Relaxed structures from a DFT study of an O vacancy near the interface of Si4O5N2 on Si(001)

They can include metastable forms and reference structures, such as a clean host or a free molecule. Learned potentials proposed many of the starting structures, and made any amorphous part.

A periodic cell (H12N44O107Si308, charge +1, net moment 1 μB), relaxed in HSE06:
471
Lattice="11.5491 11.5491 0 -11.5491 11.5491 0 -0.5436 -0.5228 28.8671" pbc="T T T"
O -0.612 18.889 0.132
O -0.628 7.288 0.162
O -8.29 11.334 0.32
O -11.236 11.406 0.322
O 0.369 11.36 0.326
O 3.275 11.323 0.357
Si -1.274 11.425 0.519
Si -2.19 3.837 0.62
O 5.173 6.03 0.625
Si -6.645 11.244 0.61
Si 10.245 11.516 0.645
Si -2.244 15.379 0.582
O 5.148 17.557 0.6
Si 2.229 3.576 0.669
Si -6.975 7.521 0.665
Si 4.582 7.53 0.698
Si 4.9 11.24 0.68
Si 2.223 15.104 0.653
Si -6.327 14.848 0.832
Si 5.229 14.776 0.824
Si -2.07 7.458 0.997
Si 2.279 7.585 1.041
Si -2.044 19.023 0.992
Si 2.274 19.126 1.023
Si -9.751 11.368 1.111
Si 1.813 11.353 1.149
O -5.988 8.067 1.837
Si -1.998 13.339 1.838
O 5.559 8.072 1.88
Si 1.808 5.525 2.049
Si -2.007 9.583 1.973
Si 9.537 9.594 1.99
Si 9.578 13.394 1.959
Si 5.495 16.763 2.028
Si 1.807 17.063 2.029
Si -6.071 13 2.122
Si -6.06 16.787 2.067
Si -2.16 5.539 2.241
Si 5.488 12.987 2.181
Si -9.707 13.385 2.239
Si 1.83 13.384 2.241
Si -2.166 17.083 2.216
Si -6.035 9.66 2.278
Si 5.521 9.658 2.327
Si 1.801 9.42 2.396
Si 1.793 20.978 2.36
Si -3.979 13.265 3.269
Si 7.574 13.282 3.33
Si -4.152 5.603 3.426
Si -0.136 5.562 3.446
Si -3.951 9.654 3.388
Si 7.608 9.656 3.418
Si -0.201 13.414 3.425
Si -0.144 17.103 3.425
Si -4.141 17.163 3.432
Si -0.153 1.883 3.485
Si 3.659 5.558 3.526
Si -0.224 9.455 3.529
Si 3.662 17.087 3.503
Si -0.214 21.013 3.527
Si -7.847 13.269 3.632
Si 3.682 13.279 3.65
Si -7.881 9.564 3.724
Si 3.668 9.566 3.761
Si -4.057 7.614 4.707
Si 7.498 7.611 4.725
Si -4.051 15.198 4.739
Si -0.197 7.501 4.827
Si 11.374 11.448 4.81
Si -3.972 11.48 4.822
Si -0.187 11.451 4.79
Si 7.489 15.215 4.769
Si -0.194 19.045 4.811
Si -0.158 3.729 4.905
Si 3.696 7.511 4.89
Si 7.583 11.479 4.854
Si -7.848 15.229 4.925
Si 3.695 15.236 4.935
Si -0.176 15.257 4.869
Si 3.698 19.057 4.858
Si -7.907 11.44 5.048
Si 3.638 11.45 5.066
Si -2.149 7.532 6.141
Si -2.138 19.082 6.144
Si -2.135 3.706 6.185
Si 1.733 7.535 6.198
Si -5.917 7.559 6.181
Si 5.638 7.558 6.198
Si -5.894 11.423 6.222
Si -2.076 11.443 6.194
Si 5.652 11.427 6.239
Si 9.485 11.443 6.212
Si -5.903 15.222 6.22
Si -2.138 15.248 6.169
Si 1.739 15.235 6.246
Si 5.635 15.229 6.238
Si 1.738 19.078 6.179
Si 1.761 3.693 6.263
Si -9.87 11.433 6.267
Si 1.662 11.438 6.263
Si -2.106 9.48 7.511
Si 1.709 9.477 7.541
Si 9.449 9.476 7.519
Si -2.132 17.177 7.545
Si 1.716 21.017 7.536
Si 1.727 1.781 7.623
Si -5.909 5.637 7.561
Si -2.134 5.636 7.553
Si 1.75 5.636 7.597
Si -5.933 9.482 7.553
Si 5.615 9.482 7.564
Si -5.925 13.315 7.593
Si -2.098 13.34 7.574
Si 1.719 13.332 7.62
Si 5.623 13.319 7.606
Si 9.455 13.344 7.585
Si -5.903 17.175 7.559
Si 1.742 17.181 7.582
Si -0.195 5.636 8.932
Si 3.702 5.638 8.927
Si -7.898 9.495 8.872
Si -4.012 9.491 8.908
Si -0.194 9.487 8.904
Si 3.647 9.498 8.877
Si 7.54 9.49 8.914
Si -7.866 13.303 8.925
Si -4.016 13.307 8.943
Si 3.674 13.304 8.927
Si -0.197 17.183 8.927
Si 3.692 17.187 8.921
Si -0.185 21.033 8.904
Si -0.183 1.781 8.966
Si -4.021 5.636 8.954
Si -0.19 13.329 8.962
Si 7.535 13.309 8.951
Si -4.017 17.18 8.95
Si -0.172 -0.162 10.313
Si -4.029 3.686 10.276
Si -0.173 3.7 10.297
Si -7.891 7.6 10.257
Si -4.019 7.587 10.282
Si -0.174 7.592 10.274
Si 3.661 7.602 10.26
Si 7.53 7.583 10.281
Si -7.888 11.381 10.284
Si -4.027 11.389 10.319
Si -0.177 11.388 10.312
Si 3.658 11.383 10.287
Si 7.525 11.389 10.323
Si -7.863 15.228 10.263
Si -4.029 15.231 10.273
Si -0.176 15.247 10.294
Si 3.682 15.23 10.261
Si -0.174 19.137 10.272
Si -2.112 3.648 11.614
Si 1.773 3.662 11.635
Si -2.087 7.612 11.627
Si -5.967 7.666 11.607
Si 5.583 7.665 11.609
Si -5.95 15.234 11.627
Si -2.113 15.195 11.613
Si 1.77 15.21 11.633
Si 5.597 15.236 11.625
Si -2.088 19.159 11.624
Si 1.746 7.563 11.654
Si -9.784 11.38 11.685
Si -5.984 11.389 11.661
Si -2.095 11.395 11.681
Si 1.76 11.379 11.686
Si 5.565 11.39 11.661
Si 9.458 11.394 11.681
Si 1.745 19.112 11.652
Si -2.065 5.618 12.835
Si -6.01 5.698 12.836
Si 5.538 5.696 12.839
Si -2.068 17.166 12.833
Si -2.103 1.764 13.05
Si 1.758 5.591 12.959
Si -5.986 13.308 13.014
Si -2.107 13.312 13.05
Si 5.565 13.31 13.011
Si 1.756 17.141 12.956
Si 1.748 1.758 13.055
Si -9.748 9.463 13.077
Si -5.934 9.526 13.11
Si -2.103 9.497 13.074
Si 1.801 9.464 13.079
Si 5.616 9.526 13.11
Si 9.447 9.495 13.072
Si 1.745 13.306 13.054
Si -4.033 5.777 14.026
Si -4.035 17.326 14.029
Si -0.211 5.442 14.242
Si -0.214 16.992 14.238
Si 3.697 5.673 14.3
Si 3.697 17.227 14.294
Si -0.182 1.712 14.432
Si -0.154 9.421 14.396
Si -4.069 13.275 14.375
Si -0.186 13.26 14.432
Si 7.482 13.277 14.372
Si -7.876 13.362 14.432
Si 3.673 13.361 14.426
Si -0.154 20.97 14.393
Si -7.838 9.459 14.523
Si 3.713 9.457 14.522
Si -3.995 9.626 14.512
Si 7.555 9.625 14.51
Si -4.221 3.864 15.271
Si -4.226 15.412 15.272
Si -0.123 7.364 15.524
Si -0.125 18.913 15.521
Si -4.019 7.542 15.575
Si 7.527 7.543 15.578
Si 3.606 3.81 15.737
Si 3.604 15.361 15.724
Si -0.267 3.617 15.824
Si -11.734 11.317 15.798
Si -0.191 11.317 15.802
Si -7.821 11.449 15.811
Si 3.733 11.449 15.808
Si -0.273 15.169 15.818
Si -7.81 7.469 15.863
Si 3.741 7.467 15.864
Si 7.619 11.537 16.047
Si -3.936 11.538 16.053
Si -2.486 3.862 16.736
Si -2.491 15.411 16.737
Si -2.065 7.077 16.762
Si -5.931 15.991 16.787
Si 5.615 15.994 16.775
Si -2.068 18.626 16.76
Si -5.764 6.793 16.936
Si 5.785 6.792 16.943
Si 1.693 6.873 16.915
Si 1.69 18.427 16.915
Si -9.807 11.733 17.019
Si 1.744 11.735 17.009
H -9.828 13.232 17.018
H 1.725 13.234 17.007
Si 1.696 15.922 17.035
Si 1.699 4.369 17.054
Si -5.981 11.507 17.31
Si 5.577 11.506 17.303
N -2.258 5.426 17.408
N -2.27 16.977 17.407
Si -1.878 11.514 17.469
Si 9.678 11.515 17.461
O -3.258 2.759 17.757
O -3.26 14.303 17.756
O 1.393 7.832 18.223
O -6.201 10.114 18.209
O 5.359 10.114 18.206
O 1.385 19.384 18.223
O -5.516 15.491 18.33
O 6.025 15.494 18.32
N -1.793 7.635 18.399
O -2.088 10.233 18.444
O 9.478 10.235 18.439
N -5.911 12.891 18.424
N 5.651 12.889 18.42
N -1.79 19.183 18.397
O -1.314 1.125 18.517
O 1.975 3.706 18.54
O -5.254 6.965 18.493
O 6.29 6.969 18.502
O -1.318 12.664 18.533
O 1.977 15.245 18.513
Si -4.656 14.14 18.592
Si 6.893 14.15 18.588
Si -1.851 6.012 18.94
Si -1.851 17.561 18.936
Si 1.842 11.494 19.344
Si -2.172 8.939 19.406
Si -9.71 11.493 19.357
O -0.417 16.997 19.433
Si -2.161 20.49 19.401
O -0.422 5.455 19.46
Si 4.428 9.942 19.549
O -8.14 8.667 19.57
O 3.421 8.668 19.57
Si -7.13 9.94 19.552
N -7.997 11.445 19.613
N 3.558 11.444 19.605
Si 1.815 8.37 19.678
Si 1.804 19.915 19.684
Si -7.017 12.868 19.788
Si 4.539 12.865 19.773
N 1.038 1.485 19.942
Si -4.409 7.06 19.875
N 1.04 13.032 19.933
Si -4.404 18.621 19.876
Si -0.687 1.318 20.019
Si 1.916 3.037 20.019
N -3.754 8.664 20.01
N 7.8 8.677 19.999
N 1.19 9.987 20.042
Si -0.686 12.868 20.031
Si 1.92 14.579 19.989
N -3.06 5.928 20.124
N -10.363 9.985 20.058
O -4.143 13.849 20.09
O 7.394 13.881 20.095
N -3.056 17.488 20.128
N 3.479 14.069 20.537
N -8.078 14.064 20.57
O 1.362 7.103 20.673
O -1.177 9.026 20.738
O 1.347 18.638 20.668
O -1.179 20.573 20.744
Si 0.448 5.708 20.809
O -6.145 9.703 20.809
O 5.416 9.713 20.809
O -3.999 11.236 20.825
O 7.549 11.263 20.799
Si 0.451 17.228 20.786
O -1.398 2.48 20.91
H -5.404 6.833 20.926
H 6.161 6.851 20.94
O -0.938 11.537 20.899
O 10.588 11.532 20.871
O -1.402 14.034 20.913
O 1.337 15.832 20.932
O 1.321 4.297 20.96
Si -4.544 9.734 21.07
Si 7.02 9.757 21.052
Si -0.103 10.188 21.16
Si -4.508 12.728 21.224
Si 7.038 12.749 21.218
Si -0.113 21.746 21.167
N -6.186 12.715 21.334
N 5.359 12.721 21.333
Si -2.524 5.649 21.725
Si -2.529 17.185 21.727
N -0.791 5.885 22.027
Si 3.864 13.174 22.038
N -0.786 17.324 22.009
H -8.631 12.049 22.1
H 2.899 12.073 22.072
Si -7.672 13.156 22.069
O -2.898 4.157 22.223
O -2.946 15.703 22.222
Si -2.299 2.665 22.264
Si -2.313 14.219 22.266
O -3.568 13.202 22.449
O 7.977 13.215 22.448
O -3.449 6.679 22.565
O -4.252 9.248 22.602
O 7.343 9.292 22.587
O -3.413 18.255 22.576
O -11.061 10.424 22.67
O 0.523 10.362 22.661
Si -4.328 7.797 23.313
Si 7.28 7.85 23.315
O -5.908 7.389 23.368
O 5.694 7.468 23.409
O -1.408 2.423 23.589
O -7.605 13.603 23.639
O 3.905 13.637 23.61
O -1.416 14.007 23.587
H 1.282 4.761 23.718
Si -0.581 6.176 23.715
Si -0.524 17.566 23.691
H 1.29 16.065 23.781
O -0.509 19.155 23.984
O -0.744 7.755 24.088
Si 0.97 10.898 24.145
Si -10.633 10.915 24.179
H -4.451 4.403 24.305
N 0.864 5.468 24.307
O -8.313 8.043 24.326
O 2.466 11.528 24.346
H -4.498 16.023 24.316
N 0.885 16.818 24.316
O 3.271 8.14 24.351
O -9.185 11.627 24.391
O -1.888 5.544 24.457
O -1.881 17.088 24.461
O 0.007 12.098 24.615
O -0.189 0.421 24.726
Si -6.835 7.471 24.689
Si 4.747 7.562 24.711
N -3.729 7.737 24.92
Si -8.006 12.625 24.914
Si 3.5 12.657 24.871
N -3.632 19.375 24.919
Si -1.133 1.691 24.993
Si -1.105 13.213 24.954
N 0.882 9.5 25.127
N 0.883 21.031 25.095
N -4.397 4.92 25.171
N -4.438 16.578 25.157
Si -0.626 20.222 25.202
Si -3.149 6.091 25.312
Si -3.132 17.668 25.311
O -6.908 5.981 25.377
O 4.624 6.094 25.415
Si -0.64 8.761 25.36
O -6.712 11.774 25.404
O 4.837 11.9 25.423
Si -9.361 8.477 25.506
Si 2.203 8.514 25.536
O -1.773 9.903 25.474
O -2.376 12.454 25.609
O 9.047 12.706 25.718
N -6.187 8.588 25.822
N 5.427 8.677 25.856
O -0.512 2.772 26.001
Si 1.356 5.56 25.957
Si -4.511 8.816 26.034
N -4.311 10.54 26.032
O -0.587 14.305 26.016
Si 1.36 17.052 25.958
Si 7.129 8.88 26.052
N 7.227 10.619 26.065
O -8.481 13.553 26.145
O 2.987 13.56 26.102
O 1.759 18.6 26.141
Si -5.771 5.107 26.162
O 1.812 7.09 26.193
Si -5.791 16.746 26.189
Si -2.681 11.006 26.263
O 2.498 4.506 26.402
O 2.541 16.066 26.471
O -8.611 9.326 26.643
Si 5.771 11.379 26.61
Si -5.676 11.45 26.633
O -0.695 19.47 26.643
O -0.645 7.917 26.732
O 2.972 9.358 26.67
Si 8.239 11.799 26.734
N 5.157 15.146 26.786
N -6.425 15.273 26.808
N -2.664 6.161 26.938
N -2.664 17.714 26.938
N 0.015 5.259 27.005
Si 3.425 14.835 27.035
Si -8.119 14.883 27.028
N 0.006 16.796 26.998
Si -7.117 9.069 27.171
Si 4.453 9.077 27.209
O 6.726 12.72 27.195
O -5.139 12.843 27.263
Si -0.36 3.622 27.366
O -5.223 5.962 27.437
Si -1.077 6.515 27.427
Si -0.389 15.159 27.365
O -5.225 17.635 27.436
Si -1.071 18.076 27.399
O -4.122 8.355 27.548
O 7.524 8.428 27.558
Si -3.911 6.781 27.944
N -6.493 10.518 27.87
N 5.038 10.559 27.912
O -2.36 11.015 27.857
Si -5.461 14.305 27.916
Si 6.139 14.263 27.922
Si -3.881 18.38 27.947
O 9.028 11.336 28.032
O 0.768 2.854 28.208
O -7.183 7.858 28.22
O 0.779 14.404 28.177
O 4.4 7.889 28.267
O -1.615 3.574 28.355
O -4.071 14.941 28.436
O -1.605 15.143 28.393
O -4.037 3.317 28.471
H 1.237 7.287 28.542
H 1.24 18.812 28.517
N 3.234 14.498 28.737
N -8.329 14.572 28.742

A periodic cell (H12N44O107Si308), relaxed in HSE06:
471
Lattice="11.5491 11.5491 0 -11.5491 11.5491 0 -0.5436 -0.5228 28.8671" pbc="T T T"
O -0.641 7.26 0.144
O -0.653 18.826 0.169
O -11.129 11.329 0.349
O 0.405 11.345 0.322
O 3.326 11.312 0.332
O -8.232 11.308 0.372
Si -1.237 11.406 0.52
Si 10.327 11.361 0.506
Si -2.262 3.818 0.569
O 5.147 6.029 0.614
Si 4.972 11.248 0.616
Si -2.251 15.371 0.575
O 5.139 17.582 0.602
Si 2.191 3.556 0.659
Si -6.986 7.543 0.674
Si 4.573 7.539 0.678
Si -6.591 11.249 0.65
Si 2.195 15.12 0.653
Si -6.375 14.837 0.829
Si 5.184 14.832 0.801
Si -2.076 7.43 0.989
Si 2.273 7.578 1.039
Si -2.088 18.973 1.016
Si 1.865 11.347 1.124
Si 2.269 19.133 1.061
Si -9.685 11.341 1.166
O -5.988 8.072 1.847
Si -1.978 13.326 1.827
Si 9.567 13.307 1.798
O 5.556 8.072 1.861
Si 1.796 5.516 2.041
Si -1.982 9.559 1.968
Si 5.466 16.779 2.033
Si -1.987 21.101 1.984
Si -6.06 13.014 2.145
Si 5.49 13.012 2.124
Si -6.085 16.782 2.051
Si 1.797 17.067 2.05
Si -2.173 5.502 2.224
Si -9.701 13.377 2.248
Si 1.851 13.376 2.228
Si -2.166 17.043 2.24
Si -6.002 9.657 2.305
Si 5.546 9.665 2.295
Si 1.827 9.422 2.389
Si 1.828 20.965 2.424
Si -3.96 13.265 3.271
Si 7.589 13.26 3.256
Si -0.195 1.847 3.409
Si -0.151 5.549 3.431
Si -4.16 5.595 3.416
Si -3.919 9.64 3.398
Si 7.623 9.643 3.402
Si -0.181 13.402 3.416
Si -4.157 17.14 3.427
Si -0.145 17.096 3.445
Si 3.648 5.556 3.521
Si -0.2 9.447 3.523
Si 3.656 17.1 3.517
Si -0.206 20.99 3.54
Si -7.843 13.272 3.645
Si 3.707 13.27 3.628
Si 3.699 9.565 3.745
Si -7.842 9.558 3.764
Si -4.046 7.598 4.71
Si 7.503 7.6 4.712
Si -4.048 15.19 4.746
Si 7.501 15.188 4.732
Si -0.189 7.489 4.817
Si -0.18 11.442 4.787
Si 11.364 11.443 4.791
Si -3.961 11.476 4.822
Si 7.584 11.481 4.821
Si -0.189 19.033 4.83
Si -0.173 3.691 4.86
Si 3.703 7.512 4.88
Si -7.845 15.232 4.929
Si -0.165 15.24 4.87
Si 3.707 15.226 4.921
Si 3.708 19.051 4.888
Si -7.9 11.446 5.064
Si 3.646 11.448 5.054
Si -2.137 7.525 6.139
Si -2.14 19.073 6.145
Si -2.134 3.694 6.164
Si 1.745 3.676 6.238
Si -5.9 7.548 6.193
Si 1.739 7.529 6.19
Si 5.644 7.551 6.19
Si -5.884 11.423 6.229
Si -2.067 11.439 6.194
Si 5.661 11.424 6.224
Si 9.477 11.441 6.196
Si -5.901 15.216 6.226
Si -2.13 15.242 6.17
Si 1.754 15.225 6.242
Si 5.652 15.213 6.218
Si 1.743 19.074 6.195
Si -9.879 11.431 6.258
Si 1.672 11.431 6.255
Si -2.126 5.623 7.542
Si -2.101 9.474 7.509
Si 1.713 9.471 7.535
Si 9.446 9.476 7.512
Si -2.126 17.171 7.547
Si 1.713 21.02 7.537
Si 1.725 1.776 7.616
Si -5.894 5.619 7.556
Si 1.748 5.623 7.579
Si -5.927 9.478 7.556
Si 5.621 9.479 7.553
Si -5.919 13.312 7.601
Si -2.092 13.336 7.576
Si 1.728 13.324 7.617
Si 5.63 13.311 7.597
Si 9.455 13.339 7.575
Si -5.897 17.172 7.558
Si 1.752 17.17 7.584
Si -0.191 5.63 8.925
Si 3.7 5.63 8.917
Si -7.896 9.495 8.871
Si -4.005 9.488 8.91
Si -0.188 9.485 8.901
Si 3.653 9.494 8.87
Si 7.542 9.489 8.911
Si -7.868 13.3 8.923
Si -4.009 13.305 8.947
Si 3.683 13.298 8.923
Si 7.539 13.305 8.947
Si -0.19 17.179 8.928
Si 3.704 17.178 8.918
Si -0.189 21.034 8.902
Si -0.184 1.778 8.96
Si -4.01 5.627 8.95
Si -0.182 13.326 8.96
Si -4.011 17.177 8.952
Si -0.173 -0.162 10.311
Si -4.023 3.68 10.276
Si -0.171 3.696 10.293
Si -7.886 7.596 10.253
Si -4.014 7.581 10.279
Si -0.171 7.587 10.27
Si 3.662 7.596 10.252
Si 7.535 7.582 10.281
Si -7.887 11.38 10.285
Si -4.021 11.387 10.322
Si -0.171 11.386 10.312
Si 3.664 11.378 10.285
Si 7.527 11.387 10.322
Si -7.862 15.225 10.261
Si -4.023 15.23 10.276
Si -0.17 15.244 10.294
Si 3.689 15.223 10.261
Si -0.171 19.137 10.271
Si -2.107 3.646 11.615
Si 1.773 3.661 11.634
Si -2.083 7.61 11.625
Si -5.964 7.663 11.606
Si 5.585 7.663 11.606
Si -5.947 15.234 11.625
Si -2.107 15.195 11.614
Si 1.775 15.209 11.633
Si 5.603 15.233 11.626
Si -2.083 19.159 11.627
Si 1.749 7.562 11.65
Si -9.785 11.38 11.686
Si -5.98 11.39 11.661
Si -2.089 11.395 11.682
Si 1.766 11.378 11.685
Si 5.569 11.389 11.663
Si 9.459 11.395 11.683
Si 1.749 19.111 11.651
Si -2.062 5.617 12.835
Si -6.008 5.696 12.838
Si 5.541 5.696 12.839
Si -2.062 17.166 12.835
Si 1.759 5.591 12.959
Si -5.981 13.311 13.014
Si 5.567 13.309 13.016
Si 1.759 17.139 12.957
Si -2.103 1.764 13.053
Si 1.747 1.759 13.056
Si -9.747 9.464 13.078
Si -5.931 9.526 13.108
Si -2.099 9.496 13.074
Si 1.803 9.462 13.078
Si 5.618 9.524 13.112
Si 9.45 9.496 13.076
Si -2.101 13.314 13.051
Si 1.75 13.306 13.056
Si -4.03 5.779 14.027
Si -4.029 17.327 14.028
Si -0.21 5.446 14.244
Si -0.209 16.992 14.243
Si 3.699 5.676 14.301
Si 3.699 17.223 14.299
Si -0.183 1.716 14.438
Si -0.151 9.422 14.397
Si -4.064 13.281 14.375
Si -0.18 13.262 14.435
Si 7.484 13.278 14.378
Si -7.874 13.368 14.429
Si 3.676 13.364 14.433
Si -0.152 20.973 14.4
Si -7.836 9.462 14.521
Si 3.713 9.46 14.524
Si -3.992 9.631 14.511
Si 7.558 9.627 14.516
Si -4.22 3.867 15.275
Si -4.216 15.417 15.277
Si -0.123 7.366 15.53
Si -0.123 18.913 15.526
Si -4.016 7.547 15.574
Si -4.012 19.091 15.579
Si 3.607 3.815 15.738
Si 3.607 15.362 15.74
Si -0.268 3.624 15.828
Si -11.739 11.322 15.808
Si -0.186 11.319 15.804
Si -7.818 11.456 15.807
Si 3.729 11.452 15.812
Si -0.265 15.169 15.827
Si -7.807 7.471 15.858
Si 3.744 7.471 15.865
Si -3.931 11.545 16.052
Si 7.616 11.541 16.058
Si -2.487 3.869 16.743
Si -2.482 15.412 16.745
Si -2.066 7.084 16.771
Si -5.928 15.999 16.784
Si 5.621 16 16.785
Si -2.061 18.624 16.773
Si -5.763 6.802 16.935
Si 5.791 6.799 16.942
Si 1.694 6.881 16.92
Si 1.695 18.425 16.913
Si 1.743 11.745 17.018
Si -9.805 11.751 17.01
H 1.724 13.245 17.008
H -9.824 13.251 16.999
Si 1.7 4.378 17.057
Si 1.7 15.924 17.059
Si -5.977 11.526 17.306
Si 5.568 11.516 17.312
N -2.27 5.434 17.416
N -2.252 16.974 17.422
Si -1.872 11.516 17.471
Si 9.673 11.514 17.48
O -3.257 2.759 17.759
O -3.256 14.306 17.761
O 1.392 7.841 18.225
O -6.192 10.132 18.202
O 5.352 10.125 18.215
O 1.393 19.383 18.219
O -5.511 15.506 18.329
O 6.038 15.503 18.329
N -1.8 7.643 18.409
O -2.084 10.239 18.448
O 9.461 10.23 18.448
N -5.911 12.908 18.422
N 5.634 12.905 18.419
N -1.792 19.185 18.408
O 1.974 3.72 18.544
O -5.258 6.993 18.489
O 6.303 6.977 18.497
O -1.307 12.665 18.532
O -1.32 1.104 18.556
Si 6.893 14.149 18.591
Si -4.654 14.153 18.594
O 1.973 15.276 18.552
Si -1.87 6.02 18.951
Si -1.853 17.564 18.956
Si -9.708 11.513 19.345
Si -2.169 8.95 19.418
Si 1.838 11.509 19.356
Si -2.166 20.489 19.416
O -0.441 5.458 19.463
Si -7.124 9.962 19.543
O -0.427 17.015 19.488
O -8.126 8.684 19.551
O 3.413 8.679 19.577
Si 4.421 9.953 19.559
N -7.994 11.464 19.602
N 3.552 11.457 19.611
Si 1.806 8.38 19.684
Si 1.82 19.932 19.67
Si -7.018 12.888 19.787
Si 4.528 12.883 19.785
N 1.037 1.498 19.943
Si -4.422 7.087 19.877
N 1.041 13.051 19.945
Si -4.408 18.618 19.886
Si 1.91 3.052 20.024
N -3.756 8.687 20.017
N 7.8 8.672 20.023
N -10.357 9.998 20.025
N 1.186 9.999 20.046
Si -0.682 12.873 20.034
Si 1.913 14.608 20.032
Si -0.684 1.313 20.054
N -3.083 5.947 20.129
O -4.151 13.869 20.095
O 7.4 13.857 20.09
N -3.062 17.486 20.137
N -8.081 14.083 20.57
N 3.473 14.083 20.573
O 1.34 7.113 20.675
O -1.175 9.04 20.75
O 1.37 18.673 20.674
O -1.165 20.578 20.741
Si 0.423 5.717 20.815
O -6.144 9.731 20.804
O 5.41 9.715 20.815
O 7.554 11.247 20.829
O -3.997 11.26 20.844
Si 0.445 17.287 20.834
O -1.41 2.476 20.926
H 6.136 6.844 20.927
H -5.431 6.869 20.916
O -0.932 11.546 20.911
O 10.636 11.535 20.939
O -1.407 14.04 20.899
O 1.305 4.31 20.963
O 1.317 15.87 20.977
Si 7.011 9.745 21.079
Si -4.545 9.756 21.078
Si -0.095 10.198 21.18
Si 7.034 12.737 21.225
Si -4.511 12.753 21.235
Si -0.078 21.728 21.171
N -6.192 12.729 21.334
N 5.356 12.714 21.326
Si -2.565 5.661 21.737
Si -2.518 17.223 21.743
N -0.825 5.891 22.027
H -8.66 12.068 22.074
H 2.887 12.079 22.085
Si -7.684 13.161 22.067
Si 3.875 13.161 22.069
N -0.793 17.511 22.051
O -2.93 4.162 22.21
O -2.867 15.725 22.233
Si -2.322 2.674 22.275
Si -2.288 14.224 22.27
O -3.575 13.244 22.455
O 7.96 13.219 22.454
O -3.517 6.682 22.565
O -4.272 9.26 22.605
O 7.306 9.266 22.613
O -3.465 18.246 22.567
O -10.962 10.307 22.657
O 0.551 10.376 22.671
Si -4.385 7.812 23.322
Si 7.22 7.816 23.329
O 5.637 7.424 23.381
O -5.982 7.461 23.384
O -1.445 2.449 23.603
O -7.609 13.575 23.642
O 3.979 13.571 23.643
O -1.377 13.957 23.566
H 1.268 4.778 23.695
Si -0.614 6.171 23.716
H 1.27 16.477 23.705
Si -0.618 17.847 23.745
O -0.767 7.753 24.073
Si -10.512 10.874 24.137
O -0.865 19.422 24.126
Si 1.026 10.884 24.167
H -4.501 4.379 24.34
N 0.829 5.455 24.303
O 3.223 8.067 24.348
H -4.479 15.937 24.326
N 0.841 17.148 24.327
O -1.936 5.555 24.442
O -8.401 8.108 24.4
O -8.991 11.424 24.363
O 2.536 11.472 24.375
O 0.144 0.615 24.485
O -1.9 17.134 24.462
O 0.075 12.094 24.643
Si -6.905 7.541 24.716
Si 4.701 7.493 24.698
Si -1.039 1.612 24.916
N -3.772 7.753 24.921
Si -7.959 12.566 24.912
Si 3.622 12.568 24.915
N -3.718 19.294 24.934
Si -1.052 13.201 24.952
N 0.885 9.471 25.124
N -4.469 4.966 25.159
N -4.44 16.492 25.168
N 0.784 21.095 25.19
Si -3.197 6.102 25.304
Si -3.173 17.632 25.327
O 4.605 6.005 25.369
O -6.973 6.05 25.393
Si -0.64 8.748 25.351
O -6.621 11.823 25.431
O 4.96 11.79 25.411
Si -0.819 20.455 25.425
O -1.763 9.896 25.465
O 9.347 12.219 25.524
Si -9.441 8.533 25.604
Si 2.194 8.478 25.554
O -2.322 12.449 25.62
N -6.217 8.646 25.841
N 5.365 8.598 25.835
O -0.595 2.697 26.015
Si 1.332 5.525 25.953
Si -4.53 8.835 26.047
N 7.352 10.482 26.017
N -4.282 10.552 26.048
O -0.551 14.333 25.98
Si 1.325 17.135 25.984
Si 7.039 8.788 26.061
O -8.519 13.481 26.124
O 3.07 13.496 26.121
Si -5.834 5.16 26.166
O 1.808 7.048 26.217
Si 9.058 10.768 26.203
Si -5.818 16.671 26.166
Si -2.648 11.002 26.268
O 1.763 18.66 26.303
O 2.46 4.442 26.374
O 2.446 16.022 26.372
Si 6 11.441 26.634
O -0.651 7.886 26.713
O -8.641 9.411 26.69
O 2.955 9.355 26.665
Si -5.622 11.467 26.673
N -6.459 15.203 26.793
N 5.09 15.23 26.785
O -0.748 19.513 26.752
N -2.695 6.168 26.924
N -0.022 5.22 26.98
Si -8.156 14.819 27.004
Si 3.393 14.848 26.995
N -0.026 16.818 27.006
N -2.698 17.691 26.953
Si -7.142 9.124 27.194
Si 4.451 9.097 27.185
Si -0.419 3.583 27.348
O -5.068 12.843 27.325
O 6.512 12.842 27.268
Si -0.415 15.174 27.346
O -5.264 6.034 27.421
Si -1.101 6.487 27.407
O -5.267 17.546 27.426
Si -1.116 18.078 27.43
O 7.42 8.339 27.578
O -4.123 8.377 27.556
O 9.305 10.865 27.819
Si -3.93 6.796 27.94
N -6.468 10.548 27.898
N 5.128 10.533 27.869
O -2.322 10.999 27.86
Si -5.485 14.295 27.943
Si 6.071 14.286 27.904
Si -3.94 18.307 27.965
O 0.7 2.83 28.221
O -7.215 7.914 28.247
O 0.704 14.413 28.215
O -1.683 3.591 28.319
O 4.372 7.903 28.254
O -1.688 15.125 28.305
O -4.136 3.42 28.494
H 1.21 7.282 28.548
O -4.138 14.977 28.519
H 1.187 18.853 28.583
N -8.373 14.535 28.723
N 3.179 14.55 28.713
